Relaxed structures: P4/mmm BaNb4O6(001) on Fm-3m Cu(110)

3 cells of BaNb4O6(001) on 6 of Cu(110), with [100] along [1-1-2]; the film is strained by +4.6% and −1.4% in the plane and −0.9% along its normal. The learned potential PET-MAD placed the film on the substrate, for up to three pairs of terminations. DFT then relaxed up to 6 Å on each side of the interface, with the rest of the substrate held and the rest of the film rigid, and the same atoms of each slab alone.

The interface (6 Ba, 60 Cu, 24 Nb and 36 O atoms), relaxed in r2SCAN+rVV10:
126
Lattice="2.5239 3.5694 0 -10.0957 7.1388 0 0 0 40.96" pbc="T T F"
Cu -1.258 1.783 6.791
Cu -6.306 5.352 6.791
Cu -3.782 5.352 6.791
Cu -1.258 5.352 6.791
Cu -8.83 8.921 6.791
Cu -6.306 8.921 6.791
Cu -5.044 3.568 7.926
Cu -2.52 3.568 7.926
Cu 0.004 3.568 7.926
Cu -10.092 7.137 7.926
Cu -7.568 7.137 7.926
Cu -5.044 7.137 7.926
Cu -1.257 1.785 9.223
Cu -6.305 5.354 9.223
Cu -3.781 5.354 9.223
Cu -1.257 5.354 9.223
Cu -8.829 8.924 9.223
Cu -6.305 8.924 9.223
Cu 0.001 0 10.459
Cu -5.046 3.569 10.459
Cu -2.523 3.569 10.459
Cu 0.001 3.569 10.459
Cu -7.57 7.139 10.459
Cu -5.046 7.139 10.459
Cu -1.262 1.785 11.697
Cu 1.262 1.785 11.697
Cu -6.31 5.354 11.697
Cu -3.786 5.354 11.697
Cu -1.262 5.354 11.697
Cu -6.31 8.924 11.697
Cu -2.527 7.139 12.893
Cu -2.536 3.542 12.968
Cu -0.015 3.547 12.964
Cu 2.522 3.57 12.965
Cu -7.561 7.162 12.965
Cu -5.041 7.168 12.97
Cu -1.295 1.738 14.225
Cu 1.257 1.787 14.197
Cu -1.282 5.297 14.204
Cu -6.3 5.413 14.208
Cu -3.792 5.353 14.165
Cu -6.286 8.974 14.227
Cu -2.533 7.137 15.276
Cu -2.576 3.489 15.488
Cu -0.059 3.484 15.486
Cu 2.517 3.573 15.482
Cu -7.528 7.231 15.489
Cu -5.012 7.223 15.493
Cu 1.252 1.79 16.711
Cu -1.33 5.218 16.732
Cu -3.8 5.352 16.667
Cu -6.266 5.495 16.739
Cu -1.385 1.649 16.834
Cu -6.209 9.07 16.837
Cu -2.541 7.137 17.574
Cu -0.156 3.373 17.979
Cu -2.686 3.47 17.969
Cu 2.511 3.576 17.956
Cu -4.915 7.242 17.973
Cu -7.441 7.35 17.98
O -0.016 0.021 19.964
Nb -1.62 1.374 19.951
O -3.325 2.483 19.996
O -0.397 3.064 19.979
O -7.202 7.683 19.98
O -4.278 8.267 20.001
Nb -5.985 9.371 19.954
Nb -5.053 3.61 20.053
O -3.809 5.374 20.074
Nb -0.011 0.018 22.021
O 1.246 1.805 22.047
Nb -3.352 2.413 22.069
Nb -0.423 3.009 22.054
O -2.094 4.208 22.093
Nb -3.8 5.378 22.074
O -5.508 6.546 22.097
Nb -7.182 7.739 22.056
Nb -4.245 8.339 22.073
O -0.017 0.022 24.142
Nb -1.683 1.221 24.06
Nb -5.063 3.592 24.075
Nb -5.921 9.532 24.061
O -3.369 2.409 24.176
O -0.419 2.996 24.157
O -3.8 5.377 24.197
O -7.185 7.756 24.159
O -4.235 8.343 24.178
O -1.7 1.213 26.125
Ba 1.247 1.808 26.125
O -5.065 3.592 26.125
Ba -2.119 4.188 26.125
O -8.43 5.972 26.125
Ba -5.484 6.568 26.125
O -0.017 0.024 28.08
O -3.382 2.404 28.08
O -0.436 2.998 28.094
O -6.748 4.783 28.08
O -3.801 5.378 28.094
O -7.166 7.757 28.094
Nb -1.699 1.213 28.188
Nb -5.064 3.593 28.188
Nb -8.43 5.973 28.188
Nb -0.011 0.023 30.18
O 1.242 1.808 30.204
Nb -3.377 2.402 30.18
Nb -0.439 2.998 30.178
O -2.123 4.187 30.204
Nb -6.742 4.782 30.18
Nb -3.804 5.378 30.178
O -5.488 6.567 30.204
Nb -7.17 7.757 30.178
Nb -1.698 1.216 32.2
Nb -5.064 3.595 32.2
Nb -8.429 5.975 32.2
O -0.017 0.024 32.304
O -3.382 2.404 32.304
O -0.436 2.997 32.298
O -6.747 4.783 32.304
O -3.802 5.377 32.298
O -7.167 7.756 32.298
Ba 1.248 1.812 34.083
Ba -2.117 4.192 34.083
Ba -5.483 6.572 34.083
O -1.705 1.211 34.218
O -5.07 3.59 34.218
O -8.435 5.97 34.218

The strained slab of P4/mmm BaNb4O6(001) alone (6 Ba, 24 Nb and 36 O atoms), relaxed in r2SCAN+rVV10:
66
Lattice="2.5239 3.5694 0 -10.0957 7.1388 0 0 0 28" pbc="T T F"
O -0.026 0.019 6.889
O -3.391 2.398 6.889
O -0.45 2.988 6.925
O -6.756 4.778 6.889
O -3.816 5.367 6.925
O -7.181 7.745 6.925
Nb -1.695 1.228 7.021
Nb -5.059 3.609 7.021
Nb -8.423 5.99 7.021
Nb -0.025 0.025 8.949
Nb -3.389 2.404 8.949
Nb -0.451 2.987 8.947
Nb -6.755 4.784 8.949
Nb -3.816 5.366 8.947
Nb -7.182 7.745 8.947
O 1.239 1.807 9.009
O -2.126 4.187 9.009
O -5.491 6.566 9.009
Nb -1.704 1.214 10.983
Nb -5.069 3.594 10.983
Nb -8.434 5.973 10.983
O -0.024 0.02 11.073
O -3.389 2.399 11.073
O -0.442 2.998 11.084
O -6.755 4.779 11.073
O -3.807 5.378 11.084
O -7.173 7.757 11.084
O -1.705 1.215 13.026
Ba 1.241 1.81 13.025
O -5.07 3.594 13.026
Ba -2.124 4.19 13.025
O -8.435 5.974 13.026
Ba -5.489 6.57 13.025
O -0.022 0.026 14.98
O -3.388 2.406 14.98
O -0.441 3 14.994
O -6.753 4.785 14.98
O -3.806 5.38 14.994
O -7.171 7.759 14.994
Nb -1.704 1.215 15.088
Nb -5.07 3.595 15.088
Nb -8.435 5.975 15.088
Nb -0.017 0.025 17.081
O 1.237 1.81 17.104
Nb -3.382 2.404 17.081
Nb -0.444 3 17.078
O -2.128 4.189 17.104
Nb -6.747 4.784 17.081
Nb -3.81 5.38 17.078
O -5.494 6.569 17.104
Nb -7.175 7.759 17.078
Nb -1.704 1.218 19.101
Nb -5.069 3.597 19.101
Nb -8.434 5.977 19.101
O -0.022 0.026 19.204
O -3.387 2.406 19.204
O -0.442 2.999 19.199
O -6.753 4.785 19.204
O -3.807 5.379 19.199
O -7.172 7.758 19.199
Ba 1.242 1.814 20.984
Ba -2.123 4.194 20.984
Ba -5.488 6.574 20.984
O -1.71 1.213 21.118
O -5.075 3.592 21.118
O -8.441 5.972 21.118

The interface (6 Ba, 60 Cu, 24 Nb and 36 O atoms), relaxed in r2SCAN+rVV10:
126
Lattice="2.5239 3.5694 0 -10.0957 7.1388 0 0 0 40.96" pbc="T T F"
Cu -1.258 1.783 6.589
Cu -6.306 5.352 6.589
Cu -3.782 5.352 6.589
Cu -1.258 5.352 6.589
Cu -8.83 8.921 6.589
Cu -6.306 8.921 6.589
Cu -5.044 3.568 7.725
Cu -2.52 3.568 7.725
Cu 0.004 3.568 7.725
Cu -10.092 7.137 7.725
Cu -7.568 7.137 7.725
Cu -5.044 7.137 7.725
Cu -1.257 1.785 9.022
Cu -6.305 5.354 9.022
Cu -3.781 5.354 9.022
Cu -1.257 5.354 9.022
Cu -8.829 8.924 9.022
Cu -6.305 8.924 9.022
Cu 0.001 0 10.257
Cu -5.046 3.569 10.257
Cu -2.523 3.569 10.257
Cu 0.001 3.569 10.257
Cu -7.57 7.139 10.257
Cu -5.046 7.139 10.257
Cu -1.262 1.785 11.495
Cu 1.262 1.785 11.495
Cu -6.31 5.354 11.495
Cu -3.786 5.354 11.495
Cu -1.262 5.354 11.495
Cu -6.31 8.924 11.495
Cu -2.524 3.582 12.735
Cu 0 3.569 12.728
Cu -5.048 7.139 12.732
Cu -7.571 10.696 12.735
Cu -5.045 3.58 12.785
Cu -7.575 7.128 12.786
Cu -1.262 1.785 13.97
Cu -6.31 5.354 14.011
Cu -3.776 5.372 14.024
Cu -1.266 5.377 14.008
Cu -8.829 8.901 14.008
Cu -6.319 8.906 14.024
Cu -2.523 3.584 15.193
Cu 0 3.569 15.174
Cu -5.048 7.138 15.174
Cu -7.572 10.694 15.193
Cu -5.031 3.612 15.367
Cu -7.587 7.096 15.368
Cu -1.262 1.785 16.459
Cu -6.31 5.352 16.566
Cu -3.727 5.398 16.594
Cu -1.287 5.382 16.567
Cu -8.807 8.896 16.567
Cu -6.368 8.88 16.595
Cu -5.049 7.138 17.521
Cu -0.025 0.052 17.581
Cu -2.498 3.519 17.581
Cu 0.001 3.568 17.569
Cu -4.961 3.804 18.051
Cu -7.655 6.904 18.052
O -4.728 4.02 20.095
O -7.881 6.688 20.096
O -1.256 1.785 20.246
Ba 1.627 2.327 20.224
Ba -1.61 4.814 20.223
Ba -5.041 7.14 20.316
O -2.939 2.978 22.102
O 0.008 3.569 22.114
Nb -4.633 4.132 22.138
O -6.302 5.355 22.083
O -3.372 5.91 22.089
Nb -7.972 6.577 22.139
O -9.666 7.731 22.102
O -6.709 8.367 22.089
Nb -1.254 1.785 22.159
Nb -2.949 2.977 24.209
Nb 0.009 3.57 24.218
O -1.68 4.756 24.192
Nb -6.3 5.352 24.191
Nb -3.354 5.953 24.194
O -5.041 7.139 24.177
Nb -9.651 7.729 24.21
Nb -6.726 8.324 24.194
O -8.401 9.523 24.192
Nb -1.254 1.785 26.199
Nb -4.619 4.164 26.199
Nb -7.985 6.544 26.199
O -2.936 2.974 26.306
O 0.007 3.57 26.292
O -6.301 5.354 26.306
O -3.358 5.95 26.292
O -9.667 7.733 26.306
O -6.723 8.329 26.292
O -1.255 1.784 28.261
O -4.62 4.164 28.261
Ba -1.674 4.76 28.261
O -7.985 6.543 28.261
Ba -5.039 7.139 28.261
Ba -8.404 9.519 28.261
O -2.939 2.973 30.204
O 0.01 3.567 30.203
O -6.304 5.353 30.204
O -3.355 5.947 30.203
O -9.67 7.732 30.204
O -6.72 8.326 30.203
Nb -1.252 1.786 30.295
Nb -4.617 4.166 30.295
Nb -7.983 6.546 30.295
Nb -2.931 2.972 32.337
Nb 0.003 3.565 32.349
O -1.675 4.758 32.26
Nb -6.296 5.351 32.337
Nb -3.362 5.944 32.349
O -5.041 7.138 32.26
Nb -9.662 7.731 32.337
Nb -6.727 8.324 32.349
O -8.406 9.517 32.26
Nb -1.245 1.797 34.264
Nb -4.61 4.177 34.264
Nb -7.976 6.556 34.264
O -2.938 2.972 34.405
O 0.003 3.561 34.371
O -6.304 5.351 34.405
O -3.362 5.94 34.371
O -9.669 7.731 34.405
O -6.727 8.32 34.371

The strained slab of P4/mmm BaNb4O6(001) alone (6 Ba, 24 Nb and 36 O atoms), relaxed in r2SCAN+rVV10:
66
Lattice="2.5239 3.5694 0 -10.0957 7.1388 0 0 0 28" pbc="T T F"
O -1.236 1.804 6.869
O -4.601 4.183 6.869
O -7.966 6.563 6.869
Ba -1.68 4.749 7.031
Ba -5.045 7.129 7.031
Ba -8.41 9.509 7.031
O -2.933 2.974 8.803
O 0.014 3.572 8.796
O -6.299 5.354 8.803
O -3.352 5.952 8.796
O -9.664 7.733 8.803
O -6.717 8.332 8.796
Nb -1.248 1.788 8.882
Nb -4.613 4.168 8.882
Nb -7.978 6.547 8.883
Nb -2.932 2.975 10.922
Nb 0.008 3.565 10.922
O -1.672 4.758 10.9
Nb -6.297 5.355 10.922
Nb -3.357 5.945 10.922
O -5.038 7.137 10.9
Nb -9.662 7.734 10.922
Nb -6.722 8.324 10.922
O -8.403 9.517 10.9
Nb -1.251 1.784 12.914
Nb -4.616 4.163 12.914
Nb -7.981 6.543 12.914
O -2.933 2.973 13.02
O 0.01 3.569 13.006
O -6.298 5.353 13.02
O -3.355 5.949 13.006
O -9.664 7.732 13.02
O -6.72 8.329 13.006
O -1.252 1.784 14.976
O -4.617 4.163 14.976
Ba -1.671 4.759 14.975
O -7.982 6.543 14.976
Ba -5.036 7.138 14.975
Ba -8.401 9.518 14.975
O -2.936 2.973 16.919
O 0.013 3.567 16.917
O -6.301 5.352 16.919
O -3.352 5.946 16.917
O -9.667 7.732 16.919
O -6.717 8.326 16.917
Nb -1.249 1.786 17.009
Nb -4.614 4.165 17.009
Nb -7.979 6.545 17.009
O -1.672 4.757 18.974
O -5.037 7.137 18.974
O -8.403 9.517 18.974
Nb -2.928 2.971 19.051
Nb 0.006 3.564 19.063
Nb -6.293 5.351 19.051
Nb -3.359 5.943 19.063
Nb -9.659 7.73 19.051
Nb -6.724 8.323 19.063
Nb -1.242 1.796 20.978
Nb -4.607 4.176 20.978
Nb -7.972 6.556 20.978
O -2.935 2.971 21.119
O 0.006 3.56 21.085
O -6.3 5.35 21.119
O -3.359 5.939 21.085
O -9.666 7.73 21.119
O -6.724 8.319 21.085
